Relaxed surfaces of Cu2IrO5 (C2/c)

Miller indices refer to the conventional cell with roughly a = 9.8 Å, b = 5.4 Å, c = 7.1 Å, beta = 112.3°. A slab's termination, or an adsorbate's site, needn't be the most stable one. Unless it was free, the lattice is the bulk crystal's, which may come from another functional.

A (100) slab with OH added as an adsorbate (16 Cu, 1 H, 8 Ir and 41 O atoms), relaxed in RPBE with the first 36 atoms held:
66
Lattice="7.1394 0 0 0.0037 11.0427 0 0 0 22.3766" pbc="T T F"
O 4.724 1.88 6.049
O 1.153 3.636 6.049
O 4.726 7.401 6.049
O 1.154 9.157 6.049
Cu 3.949 0.085 6.546
Cu 0.381 5.431 6.548
Cu 3.951 5.607 6.546
Cu 0.382 10.952 6.548
O 2.13 0.853 6.931
O 5.7 4.663 6.931
O 2.131 6.375 6.931
O 5.702 10.184 6.931
O 6.92 1.853 7.591
O 3.351 3.663 7.587
O 6.922 7.374 7.591
O 3.352 9.184 7.587
Ir 5.093 2.679 7.655
Ir 1.523 2.837 7.654
Ir 5.095 8.2 7.655
Ir 1.525 8.358 7.654
O 4.563 1.037 8.589
O 0.994 4.479 8.588
O 4.564 6.559 8.589
O 0.996 10 8.588
Cu 2.618 0.164 8.876
Cu 6.189 5.353 8.878
Cu 2.62 5.686 8.876
Cu 6.191 10.874 8.878
O 1.89 2.031 9.331
O 5.459 3.487 9.331
O 1.892 7.552 9.331
O 5.461 9.008 9.331
O 6.553 0.728 10.546
O 2.986 4.794 10.546
O 6.555 6.25 10.546
O 2.988 10.315 10.546
Cu 5.79 2.593 10.992
Cu 2.234 2.916 10.972
Cu 5.64 8.106 11.131
O 3.944 1.745 11.214
Cu 2.059 8.476 11.15
O 0.238 3.803 11.279
O 0.252 9.294 11.427
O 3.701 7.292 11.491
Ir 3.388 0.14 12.18
O 1.56 0.97 12.201
Ir 6.773 5.404 12.233
Ir 3.158 5.575 12.25
O 1.425 6.364 12.219
Ir 6.919 10.986 12.232
O 5.006 4.558 12.27
O 5.131 10.224 12.275
O 2.708 9.449 12.836
O 6.297 1.929 12.917
O 2.648 3.573 12.877
O 6.016 7.201 12.943
Cu 4.462 2.731 13.306
Cu 0.875 2.834 13.292
O 3.73 0.989 13.799
O 0.125 4.633 13.827
O 3.584 5.982 13.966
Cu 4.55 7.646 14.035
O 0.282 10.439 13.952
Cu 1.763 9.484 14.452
O 3.269 8.512 15.254
H 2.986 7.853 15.91

A (100) slab with OH added as an adsorbate (16 Cu, 1 H, 8 Ir and 41 O atoms), relaxed in RPBE with the first 36 atoms held:
66
Lattice="7.1394 0 0 0.0037 11.0427 0 0 0 22.3766" pbc="T T F"
O 4.724 1.88 6.049
O 1.153 3.636 6.049
O 4.726 7.401 6.049
O 1.154 9.157 6.049
Cu 3.949 0.085 6.546
Cu 0.381 5.431 6.548
Cu 3.951 5.607 6.546
Cu 0.382 10.952 6.548
O 2.13 0.853 6.931
O 5.7 4.663 6.931
O 2.131 6.375 6.931
O 5.702 10.184 6.931
O 6.92 1.853 7.591
O 3.351 3.663 7.587
O 6.922 7.374 7.591
O 3.352 9.184 7.587
Ir 5.093 2.679 7.655
Ir 1.523 2.837 7.654
Ir 5.095 8.2 7.655
Ir 1.525 8.358 7.654
O 4.563 1.037 8.589
O 0.994 4.479 8.588
O 4.564 6.559 8.589
O 0.996 10 8.588
Cu 2.618 0.164 8.876
Cu 6.189 5.353 8.878
Cu 2.62 5.686 8.876
Cu 6.191 10.874 8.878
O 1.89 2.031 9.331
O 5.459 3.487 9.331
O 1.892 7.552 9.331
O 5.461 9.008 9.331
O 6.553 0.728 10.546
O 2.986 4.794 10.546
O 6.555 6.25 10.546
O 2.988 10.315 10.546
Cu 5.786 2.601 10.993
Cu 2.23 2.93 10.988
Cu 5.833 8.108 10.998
Cu 2.058 8.495 11.119
O 3.924 1.766 11.215
O 0.217 3.834 11.306
O 3.656 7.323 11.398
O 0.323 9.34 11.438
Ir 3.398 0.146 12.197
O 1.578 0.993 12.176
Ir 3.137 5.633 12.245
O 1.4 6.392 12.192
Ir 6.942 11.018 12.23
O 4.983 4.609 12.316
Ir 6.751 5.432 12.255
O 5.146 10.212 12.313
O 6.058 7.302 12.818
O 6.297 1.964 12.907
O 2.643 3.636 12.918
O 2.831 9.374 13.086
Cu 4.454 2.773 13.304
Cu 0.868 2.886 13.322
Cu 4.43 8.166 13.298
O 3.747 1.011 13.788
O 0.111 4.698 13.851
O 3.617 6.299 13.859
O 0.283 10.566 13.953
Cu 1.577 9.433 14.543
H 2.008 7.423 15.746
O 2.062 8.379 15.922

A (100) slab (16 Cu, 8 Ir and 40 O atoms), relaxed in RPBE with the first 36 atoms held:
64
Lattice="7.1394 0 0 0.0037 11.0427 0 0 0 22.3766" pbc="T T F"
O 4.724 1.88 6.049
O 1.153 3.636 6.049
O 4.726 7.401 6.049
O 1.154 9.157 6.049
Cu 3.949 0.085 6.546
Cu 0.381 5.431 6.548
Cu 3.951 5.607 6.546
Cu 0.382 10.952 6.548
O 2.13 0.853 6.931
O 5.7 4.663 6.931
O 2.131 6.375 6.931
O 5.702 10.184 6.931
O 6.92 1.853 7.591
O 3.351 3.663 7.587
O 6.922 7.374 7.591
O 3.352 9.184 7.587
Ir 5.093 2.679 7.655
Ir 1.523 2.837 7.654
Ir 5.095 8.2 7.655
Ir 1.525 8.358 7.654
O 4.563 1.037 8.589
O 0.994 4.479 8.588
O 4.564 6.559 8.589
O 0.996 10 8.588
Cu 2.618 0.164 8.876
Cu 6.189 5.353 8.878
Cu 2.62 5.686 8.876
Cu 6.191 10.874 8.878
O 1.89 2.031 9.331
O 5.459 3.487 9.331
O 1.892 7.552 9.331
O 5.461 9.008 9.331
O 6.553 0.728 10.546
O 2.986 4.794 10.546
O 6.555 6.25 10.546
O 2.988 10.315 10.546
Cu 5.78 2.613 10.985
Cu 2.217 2.935 10.992
Cu 5.918 8.119 10.99
Cu 2.076 8.501 11.096
O 3.896 1.776 11.219
O 0.237 3.821 11.295
O 3.659 7.307 11.406
O 0.356 9.363 11.502
Ir 6.918 0.025 12.244
Ir 3.425 0.138 12.185
Ir 3.146 5.625 12.248
O 1.406 6.376 12.203
O 1.556 0.984 12.257
O 4.996 4.602 12.304
Ir 6.773 5.419 12.25
O 5.143 10.234 12.256
O 6.102 7.284 12.83
O 6.282 1.985 12.905
O 2.652 3.64 12.933
O 2.941 9.313 13.148
Cu 4.452 2.779 13.299
Cu 0.878 2.883 13.328
Cu 4.484 8.129 13.271
O 3.755 1.005 13.783
O 0.111 4.671 13.852
O 3.63 6.278 13.868
O 0.066 10.577 14.015
Cu 1.522 9.551 14.288

A (100) slab with F added as an adsorbate (16 Cu, 1 F, 8 Ir and 40 O atoms, net moment 0.4 μB), relaxed in r2SCAN with the first 32 atoms held:
65
Lattice="6.9766 0 0 0.1549 10.5612 0 0 0 22.2303" pbc="T T F"
O 4.604 1.65 6.012
O 1.132 3.457 6.009
O 4.682 6.93 6.011
O 1.209 8.737 6.009
Cu 0.38 5.138 6.485
Cu 3.875 5.256 6.481
Cu 0.457 10.419 6.485
Cu 3.952 10.537 6.481
O 2.033 0.811 6.598
O 5.563 4.284 6.602
O 2.111 6.092 6.597
O 5.64 9.565 6.602
O 6.811 1.584 7.51
Ir 5.051 2.519 7.536
Ir 1.565 2.582 7.532
O 3.328 3.521 7.525
O 6.889 6.864 7.51
Ir 5.129 7.799 7.536
Ir 1.642 7.863 7.532
O 3.405 8.801 7.525
O 4.571 0.836 8.555
O 1.128 4.278 8.558
O 4.648 6.116 8.554
O 1.206 9.558 8.558
Cu 6.339 5.118 8.878
Cu 2.852 5.256 8.868
Cu 6.416 10.398 8.878
Cu 2.929 10.536 8.868
O 1.967 1.726 9.131
O 5.472 3.389 9.135
O 2.044 7.007 9.131
O 5.55 8.669 9.135
O 6.532 0.867 10.463
O 6.758 6.11 10.505
O 3.147 4.412 10.647
O 3.293 9.691 10.554
Cu 2.398 8.001 10.839
Cu 5.921 7.859 10.879
Cu 5.782 2.58 10.957
Cu 2.223 2.737 11.032
O 4.088 7.007 11.111
O 0.622 8.932 11.103
O 3.897 1.759 11.208
O 0.552 3.605 11.278
O 1.675 0.949 11.986
Ir 6.902 0.009 12.105
O 5.337 4.383 12.131
Ir 0.089 5.291 12.141
O 1.842 6.349 12.138
Ir 3.378 0.087 12.155
Ir 3.605 5.408 12.179
O 5.314 9.653 12.184
O 6.216 1.779 12.779
O 6.515 7.221 12.851
O 3.041 8.854 13.064
Cu 4.761 7.987 13.218
Cu 1.284 8.064 13.188
Cu 4.634 2.568 13.312
O 3.135 3.751 13.272
O 3.804 0.878 13.714
O 4.074 6.301 13.693
O 0.582 9.783 13.656
O 0.534 4.801 13.806
Cu 1.63 3.358 14.22
F 0.623 2.458 15.32

A (100) slab with F added as an adsorbate (16 Cu, 1 F, 8 Ir and 40 O atoms, net moment 0.5 μB), relaxed in r2SCAN with the first 32 atoms held:
65
Lattice="6.9766 0 0 0.1549 10.5612 0 0 0 22.2303" pbc="T T F"
O 4.604 1.65 6.012
O 1.132 3.457 6.009
O 4.682 6.93 6.011
O 1.209 8.737 6.009
Cu 0.38 5.138 6.485
Cu 3.875 5.256 6.481
Cu 0.457 10.419 6.485
Cu 3.952 10.537 6.481
O 2.033 0.811 6.598
O 5.563 4.284 6.602
O 2.111 6.092 6.597
O 5.64 9.565 6.602
O 6.811 1.584 7.51
Ir 5.051 2.519 7.536
Ir 1.565 2.582 7.532
O 3.328 3.521 7.525
O 6.889 6.864 7.51
Ir 5.129 7.799 7.536
Ir 1.642 7.863 7.532
O 3.405 8.801 7.525
O 4.571 0.836 8.555
O 1.128 4.278 8.558
O 4.648 6.116 8.554
O 1.206 9.558 8.558
Cu 6.339 5.118 8.878
Cu 2.852 5.256 8.868
Cu 6.416 10.398 8.878
Cu 2.929 10.536 8.868
O 1.967 1.726 9.131
O 5.472 3.389 9.135
O 2.044 7.007 9.131
O 5.55 8.669 9.135
O 6.585 0.797 10.512
O 3.199 4.429 10.581
O 6.72 6.031 10.577
O 3.28 9.673 10.585
Cu 2.394 7.971 10.833
Cu 5.832 2.551 10.936
Cu 2.357 2.685 10.861
Cu 5.873 7.824 10.853
O 0.596 8.821 11.136
O 3.989 1.687 11.173
O 4.092 6.995 11.151
O 0.651 3.483 11.418
O 1.714 0.916 12.072
Ir 7.101 10.499 12.129
Ir 3.45 0.032 12.185
O 5.329 4.331 12.183
Ir 0.098 5.302 12.231
Ir 3.593 5.332 12.18
O 1.833 6.287 12.226
O 5.349 9.591 12.204
O 6.346 1.78 12.886
O 3.048 3.618 13.08
O 6.579 7.097 13.056
O 3.102 8.833 13.122
Cu 4.8 7.891 13.242
Cu 1.344 8.015 13.247
Cu 4.641 2.585 13.281
Cu 1.153 2.755 13.257
O 3.885 0.875 13.706
O 4.052 6.202 13.704
O 0.6 9.714 13.68
O 0.469 4.527 13.8
F 1.529 1.969 14.798

A (100) slab (16 Cu, 8 Ir and 40 O atoms, net moment 0.1 μB), relaxed in r2SCAN with the first 32 atoms held:
64
Lattice="6.9766 0 0 0.1549 10.5612 0 0 0 22.2303" pbc="T T F"
O 4.604 1.65 6.012
O 1.132 3.457 6.009
O 4.682 6.93 6.011
O 1.209 8.737 6.009
Cu 0.38 5.138 6.485
Cu 3.875 5.256 6.481
Cu 0.457 10.419 6.485
Cu 3.952 10.537 6.481
O 2.033 0.811 6.598
O 5.563 4.284 6.602
O 2.111 6.092 6.597
O 5.64 9.565 6.602
O 6.811 1.584 7.51
Ir 5.051 2.519 7.536
Ir 1.565 2.582 7.532
O 3.328 3.521 7.525
O 6.889 6.864 7.51
Ir 5.129 7.799 7.536
Ir 1.642 7.863 7.532
O 3.405 8.801 7.525
O 4.571 0.836 8.555
O 1.128 4.278 8.558
O 4.648 6.116 8.554
O 1.206 9.558 8.558
Cu 6.339 5.118 8.878
Cu 2.852 5.256 8.868
Cu 6.416 10.398 8.878
Cu 2.929 10.536 8.868
O 1.967 1.726 9.131
O 5.472 3.389 9.135
O 2.044 7.007 9.131
O 5.55 8.669 9.135
O 6.628 0.753 10.598
O 3.202 4.365 10.595
O 6.684 6.031 10.58
O 3.279 9.649 10.593
Cu 2.337 2.641 10.848
Cu 5.816 2.499 10.863
Cu 5.899 7.787 10.865
Cu 2.409 7.92 10.855
O 4.026 1.643 11.179
O 0.571 3.486 11.167
O 4.099 6.92 11.175
O 0.643 8.762 11.17
O 1.788 0.895 12.215
O 5.339 4.229 12.203
Ir 0.137 5.164 12.188
Ir 3.622 5.238 12.188
O 1.861 6.168 12.211
O 5.424 9.513 12.204
Ir 0.213 10.458 12.196
Ir 3.7 10.519 12.194
O 6.572 1.678 13.126
O 3.099 3.481 13.135
O 6.64 6.945 13.123
O 3.184 8.748 13.12
Cu 4.877 7.779 13.248
Cu 1.39 7.897 13.243
Cu 4.795 2.507 13.254
Cu 1.321 2.631 13.25
O 3.994 0.829 13.718
O 0.531 4.291 13.728
O 4.068 6.107 13.714
O 0.644 9.584 13.719

A (10-1) slab (32 Cu, 16 Ir and 80 O atoms), relaxed in r2SCAN:
128
Lattice="10.5623 0 0 -5.2242 9.5897 0 0 0 27.3003" pbc="T T F"
O -1.661 6.357 7.317
O 3.621 6.357 7.317
O 0.907 7.373 7.832
O 6.188 7.373 7.832
Cu 0.069 5.671 8.016
Cu 5.35 5.671 8.016
O 1.783 2.712 8.062
O 7.064 2.712 8.062
O -0.69 3.936 8.18
O 4.591 3.936 8.18
Cu 2.432 0.91 8.446
Cu 7.713 0.91 8.446
O -1.975 8.84 8.364
O 3.306 8.84 8.364
O 0.473 0.618 8.576
O 5.755 0.618 8.576
Ir -2.662 7.047 8.679
Ir 2.62 7.047 8.679
Ir 0.043 2.414 8.917
Ir 5.324 2.414 8.917
O 1.751 5.339 8.971
O 7.033 5.339 8.971
Cu -0.203 8.541 9.169
Cu 5.078 8.541 9.169
Cu 2.729 3.797 9.323
Cu 8.01 3.797 9.323
O 3.516 2.022 9.638
O 8.797 2.022 9.638
O -0.937 6.758 9.672
O 4.344 6.758 9.672
O -3.592 7.821 10.273
O 1.689 7.821 10.273
O 0.766 2.968 10.512
O 6.047 2.968 10.512
O -0.983 8.892 11.134
O 4.299 8.892 11.134
O -1.939 4.101 11.194
O 3.342 4.101 11.194
Cu -0.238 7.028 11.414
Cu 5.043 7.028 11.414
Cu 2.622 2.229 11.527
Cu 7.903 2.229 11.527
O 1.758 0.581 11.612
O 7.039 0.581 11.612
O 0.579 5.356 11.713
O 5.86 5.356 11.714
Ir -2.76 8.45 11.943
Ir 2.521 8.45 11.943
Ir -0.191 3.675 12.118
Ir 5.091 3.675 12.118
O -2.075 6.752 12.321
O 3.206 6.752 12.322
O -0.903 1.944 12.361
O 4.378 1.944 12.361
Cu -0.047 0.298 12.552
Cu 5.234 0.298 12.552
Cu 2.327 5.143 12.612
Cu 7.608 5.143 12.612
O 0.738 8.026 12.787
O 6.019 8.026 12.787
O 1.601 3.258 12.936
O 6.882 3.258 12.936
O -1.899 9.064 13.602
O 3.382 9.064 13.602
O -1.071 4.337 13.698
O 4.21 4.337 13.699
O 0.654 0.554 14.364
O 5.935 0.554 14.364
O 1.573 5.376 14.513
O 6.854 5.376 14.513
Cu 2.301 3.514 14.748
Cu 7.582 3.514 14.748
Cu -0.016 8.259 14.688
Cu 5.265 8.259 14.688
O 3.158 1.868 14.939
O 8.439 1.868 14.939
O -0.895 6.65 14.979
O 4.386 6.65 14.979
Ir 2.445 0.137 15.182
Ir 7.726 0.137 15.182
Ir -0.21 4.951 15.358
Ir 5.071 4.951 15.358
O -3.549 8.045 15.587
O 1.732 8.046 15.587
O 0.497 3.231 15.688
O 5.778 3.231 15.688
Cu -0.368 1.583 15.774
Cu 4.914 1.583 15.774
Cu -2.732 6.374 15.886
Cu 2.549 6.374 15.886
O -1.031 9.301 16.107
O 4.25 9.301 16.107
O -1.988 4.51 16.166
O 3.294 4.51 16.166
O 1.489 0.844 16.788
O 6.77 0.844 16.788
O 0.622 5.581 17.028
O 5.903 5.581 17.028
O -2.033 6.644 17.628
O 3.248 6.644 17.628
O 4.02 1.79 17.663
O 9.301 1.79 17.663
Cu 4.807 0.015 17.977
Cu 10.088 0.015 17.977
Cu 2.514 4.861 18.132
Cu 7.795 4.861 18.132
O 0.56 8.062 18.329
O 5.841 8.062 18.329
Ir 2.212 1.398 18.383
Ir 7.493 1.398 18.383
Ir -0.309 6.354 18.621
Ir 4.973 6.354 18.621
O 1.781 3.194 18.725
O 7.062 3.194 18.725
Cu -0.178 2.902 18.855
Cu 5.103 2.902 18.855
O -0.995 4.562 18.936
O 4.286 4.562 18.936
O -2.28 9.466 19.12
O 3.001 9.466 19.12
O 0.471 1.1 19.239
O 5.752 1.1 19.239
Cu -3.039 7.73 19.284
Cu 2.242 7.73 19.284
O 1.404 6.028 19.468
O 6.685 6.028 19.468
O -1.31 7.045 19.983
O 3.972 7.045 19.983

A (10-1) slab (32 Cu, 16 Ir and 80 O atoms), relaxed in r2SCAN with the first 52 atoms held:
128
Lattice="10.5623 0 0 -5.2242 9.5897 0 0 0 26.6292" pbc="T T F"
O -0.8 4.176 10.975
O 4.481 4.176 10.975
O -1.945 8.96 10.987
O 3.336 8.96 10.987
Ir -0.102 2.459 11.271
Ir 5.179 2.459 11.271
Ir -2.714 7.254 11.271
Ir 2.567 7.254 11.271
O 0.595 0.742 11.568
O 5.876 0.742 11.568
O 1.797 5.548 11.555
O 7.078 5.548 11.555
Cu 2.66 3.917 11.851
Cu 7.942 3.917 11.851
Cu -0.198 8.697 11.869
Cu 5.083 8.697 11.869
O 3.399 2.03 12.087
O 8.68 2.03 12.087
O -0.94 6.812 12.119
O 4.341 6.812 12.119
O 0.766 3.039 12.941
O 6.047 3.039 12.941
O -3.634 7.903 12.866
O 1.648 7.903 12.866
O -1.928 4.131 13.688
O 3.353 4.131 13.688
O -0.986 8.912 13.719
O 4.296 8.912 13.719
Cu 2.611 2.246 13.938
Cu 7.892 2.246 13.938
Cu -0.247 7.026 13.956
Cu 5.034 7.026 13.956
O 1.761 0.611 14.239
O 7.042 0.611 14.239
O 0.616 5.395 14.251
O 5.897 5.395 14.251
Ir -0.153 3.689 14.535
Ir 5.128 3.689 14.535
Ir -2.766 8.483 14.535
Ir 2.516 8.483 14.535
O -0.923 1.983 14.819
O 4.358 1.983 14.819
O -2.068 6.766 14.832
O 3.213 6.766 14.832
Cu -0.06 0.351 15.115
Cu 5.221 0.351 15.115
Cu 2.363 5.132 15.133
Cu 7.644 5.132 15.133
O 1.621 3.246 15.383
O 6.902 3.246 15.383
O 0.736 8.055 15.351
O 6.017 8.055 15.351
O 3.373 1.447 7.216
O 8.654 1.447 7.216
O -0.832 6.256 7.245
O 4.449 6.256 7.245
O 0.527 2.805 7.56
O 5.808 2.805 7.56
Cu -0.204 4.498 7.647
Cu 5.077 4.498 7.647
O -3.213 7.616 7.564
O 2.068 7.616 7.564
Cu -2.492 9.302 7.666
Cu 2.789 9.302 7.666
O -2.168 4.147 7.781
O 3.113 4.147 7.781
O -0.553 8.948 7.819
O 4.728 8.948 7.82
Ir -0.186 1.161 8.104
Ir 5.095 1.161 8.104
Ir -2.57 5.952 8.1
Ir 2.711 5.951 8.1
Cu 2.341 2.577 8.466
Cu 7.622 2.577 8.466
Cu 0.178 7.352 8.5
Cu 5.459 7.352 8.5
O 1.605 0.707 8.878
O 6.886 0.707 8.878
O 0.935 5.489 8.851
O 6.216 5.489 8.851
O 4.259 1.847 9.645
O 9.54 1.847 9.645
O -1.769 6.594 9.692
O 3.512 6.594 9.692
O 1.67 2.884 10.408
O 6.951 2.884 10.408
O 0.8 7.687 10.373
O 6.081 7.687 10.373
Cu 2.393 1.009 10.714
Cu 7.674 1.009 10.714
Cu 0.068 5.81 10.711
Cu 5.35 5.81 10.711
O -1.039 4.358 16.17
O 4.242 4.358 16.17
O -1.929 9.118 16.218
O 3.352 9.118 16.218
O 0.66 0.533 16.854
O 5.941 0.533 16.854
O 1.585 5.323 16.862
O 6.866 5.323 16.862
Cu 2.349 3.545 17.276
Cu 7.63 3.545 17.276
Cu -0.083 8.361 17.263
Cu 5.198 8.361 17.263
O 3.255 1.949 17.579
O 8.536 1.949 17.579
O -1.002 6.752 17.562
O 4.279 6.752 17.562
Ir 2.391 0.241 17.846
Ir 7.672 0.241 17.846
Ir -0.15 5.045 17.845
Ir 5.132 5.045 17.846
O 0.529 3.279 18.129
O 5.81 3.279 18.129
O -3.567 8.072 18.1
O 1.714 8.072 18.099
Cu -0.293 1.614 18.42
Cu 4.988 1.614 18.42
Cu -2.736 6.425 18.417
Cu 2.545 6.425 18.417
O -1.888 4.718 18.64
O 3.394 4.718 18.64
O -1.092 9.508 18.663
O 4.189 9.509 18.663
O 1.418 0.906 19.212
O 6.699 0.906 19.212
O 0.837 5.715 19.205
O 6.119 5.715 19.205

A (100) slab (24 Cu, 12 Ir and 60 O atoms), relaxed in r2SCAN:
96
Lattice="6.9766 0 0 0.1549 10.5612 0 0 0 26.7173" pbc="T T F"
O 4.664 1.68 7.292
O 1.215 3.446 7.298
O 4.742 6.961 7.292
O 1.292 8.727 7.298
Cu 0.503 5.144 7.767
Cu 4.009 5.26 7.76
Cu 0.581 10.424 7.767
Cu 4.086 10.54 7.76
O 2.163 0.735 8.093
O 5.702 4.365 8.116
O 2.241 6.016 8.093
O 5.78 9.646 8.116
O 6.853 1.58 8.794
O 3.367 3.529 8.849
O 6.93 6.861 8.794
O 3.445 8.809 8.849
Ir 5.07 2.497 8.878
Ir 1.584 2.601 8.872
Ir 5.148 7.778 8.878
Ir 1.661 7.882 8.872
O 4.529 0.881 9.858
O 1.08 4.231 9.868
O 4.606 6.161 9.858
O 1.157 9.512 9.868
Cu 2.692 0.014 10.024
Cu 6.257 5.075 10.039
Cu 2.769 5.294 10.024
Cu 6.334 10.355 10.039
O 1.987 1.773 10.525
O 5.531 3.296 10.532
O 2.064 7.054 10.525
O 5.608 8.576 10.531
O 6.549 0.663 11.675
O 3.131 4.444 11.664
O 6.626 5.943 11.675
O 3.209 9.724 11.664
Cu 5.823 2.442 12.2
Cu 2.357 2.65 12.176
Cu 5.9 7.723 12.2
Cu 2.434 7.931 12.176
O 4.009 1.667 12.67
O 0.58 3.383 12.668
O 4.086 6.947 12.67
O 0.657 8.664 12.668
O 5.209 4.276 13.323
O 5.287 9.556 13.323
O 1.627 0.792 13.394
Ir 3.457 5.174 13.359
Ir 6.945 5.174 13.359
O 1.704 6.072 13.394
Ir 3.534 10.455 13.359
Ir 7.022 10.455 13.359
O 6.256 1.684 14.05
O 2.827 3.401 14.048
O 6.334 6.965 14.05
O 2.905 8.681 14.048
Cu 4.479 2.417 14.542
Cu 1.013 2.625 14.517
Cu 4.557 7.698 14.542
Cu 1.09 7.906 14.517
O 0.287 4.405 15.042
O 0.365 9.686 15.042
O 3.705 0.624 15.053
O 3.782 5.904 15.053
O 1.305 1.772 16.186
O 4.849 3.294 16.192
O 1.383 7.053 16.186
O 4.926 8.575 16.192
Cu 4.144 5.054 16.693
Cu 0.657 5.273 16.678
Cu 4.222 10.335 16.693
Cu 0.734 10.554 16.678
O 5.756 0.836 16.849
O 5.834 6.117 16.849
O 2.307 4.187 16.859
O 2.385 9.468 16.859
Ir 5.252 2.466 17.846
Ir 1.766 2.571 17.84
Ir 5.33 7.747 17.846
Ir 1.843 7.851 17.84
O 3.469 1.539 17.868
O 6.96 3.487 17.923
O 3.546 6.82 17.868
O 7.037 8.768 17.923
O 1.134 0.702 18.602
O 4.673 4.332 18.625
O 1.211 5.983 18.602
O 4.75 9.613 18.625
Cu 6.41 5.205 18.95
Cu 6.488 10.485 18.95
Cu 2.905 5.089 18.957
Cu 2.982 10.369 18.957
O 5.621 1.621 19.419
O 2.172 3.387 19.425
O 5.699 6.902 19.419
O 2.249 8.668 19.425

A (31-4) slab (32 Cu, 16 Ir and 80 O atoms), relaxed in r2SCAN:
128
Lattice="9.2122 0 0 0.8328 10.9436 0 0 0 28.2802" pbc="T T F"
O 7.454 1.221 7.378
O 6.536 3.587 7.81
O 8.01 9.499 7.806
O 2.726 2.796 8.145
Cu 4.642 3.017 8.061
O 6.29 7.23 8.124
O 4.872 1.106 8.209
O 4.519 4.916 8.194
Cu 8.056 2.702 8.334
Ir 6.398 0.068 8.385
Ir 6.426 5.366 8.436
O 8.332 5.768 8.403
Cu 8.217 7.749 8.39
Cu 4.93 8.33 8.748
O 1.084 7.576 8.827
O 3.42 9.519 8.856
O 5.938 9.802 9.434
O 9.396 2.509 9.559
O 3.695 7.158 9.637
O 1.88 4.861 9.7
Cu 3.64 0.025 9.847
O 7.303 0.68 9.873
Ir 2.119 2.985 9.852
Cu 3.754 5.341 10.002
Cu 9.57 6.054 9.968
Ir 2.298 8.442 10.002
Cu 0.287 0.663 10.123
O 2.189 1.099 10.174
O 4.013 3.402 10.259
O 6.003 5.444 10.26
O 0.975 9.789 10.272
O 8.142 7.443 10.473
O 8.49 5 11.269
O 6.593 2.69 11.431
O 1.289 7.325 11.353
O 3.409 9.242 11.436
O 4.711 0.458 11.498
Cu 8.522 3.167 11.603
Cu 9.096 8.744 11.615
Cu 5.704 9.387 11.648
O 1.471 3.204 11.74
Ir 7.117 6.277 11.679
Ir 6.679 0.805 11.77
Cu 5.115 3.809 11.791
O 8.631 1.2 11.926
O 5.703 7.53 11.88
O 7.62 9.864 11.87
O 3.637 5.206 12.046
O 6.035 5.088 12.915
O 1.988 0.422 13.057
O 3.888 2.738 13.054
O 8.152 7.067 13.089
Ir 2.527 4.014 13.223
Cu 4.577 6.5 13.238
O 0.981 9.183 13.172
Cu 3.898 0.905 13.321
Cu 1.196 7.132 13.31
Ir 2.962 9.493 13.305
Cu 0.542 1.58 13.406
O 1.178 5.274 13.474
O 4.931 9.852 13.481
O 6.192 0.966 13.63
O 3.11 7.627 13.581
O 8.314 2.941 13.82
O 1.496 2.856 14.466
O 3.617 4.83 14.656
O 7.533 9.113 14.705
O 8.632 0.522 14.812
O 5.711 6.888 14.806
Cu 9.268 4.217 14.879
Cu 5.912 4.892 14.965
Ir 7.68 7.247 14.981
Cu 9.446 9.608 14.976
Cu 6.066 10.24 15.048
Ir 7.283 1.782 15.063
O 9.661 7.557 15.114
O 5.922 3.059 15.232
O 7.822 5.374 15.229
O 2.49 9.673 15.197
O 3.775 0.708 15.371
O 6.173 0.59 16.24
O 1.178 4.597 16.36
O 3.023 6.876 16.416
O 4.94 9.21 16.406
Cu 4.695 1.987 16.495
O 8.339 2.592 16.546
Ir 3.131 4.992 16.516
Cu 4.939 7.353 16.638
Ir 3.526 10.463 16.607
Cu 1.287 2.63 16.683
Cu 1.547 7.996 16.671
O 5.099 5.338 16.788
O 7.235 7.498 16.85
O 3.217 3.106 16.855
O 9.353 9.415 16.933
O 1.319 0.796 17.017
O 2.501 9.297 17.813
O 3.807 0.352 18.026
O 5.797 2.394 18.027
O 9.668 6.951 18.014
O 7.621 4.698 18.112
Cu 9.523 5.133 18.163
Cu 6.056 0.456 18.284
Ir 8.345 8.298 18.284
Cu 1.072 10.686 18.318
Ir 7.691 2.812 18.434
O 2.506 5.116 18.412
Cu 6.17 5.772 18.439
O 7.931 0.935 18.586
O 6.948 9.582 18.649
O 0.413 3.288 18.727
O 4.704 6.939 18.851
O 7.223 7.221 19.43
Cu 5.713 8.41 19.538
O 9.559 9.164 19.459
O 1.478 0.029 19.883
Ir 3.384 0.43 19.85
Ir 3.412 5.729 19.901
Cu 2.426 8.991 19.896
Cu 1.754 3.095 19.952
O 5.291 0.88 20.092
O 7.084 3.001 20.141
O 4.938 4.691 20.076
Cu 5.168 2.78 20.225
O 4.353 9.51 20.162
O 3.274 2.209 20.476
O 2.632 7.242 20.48
O 2.356 4.576 20.908
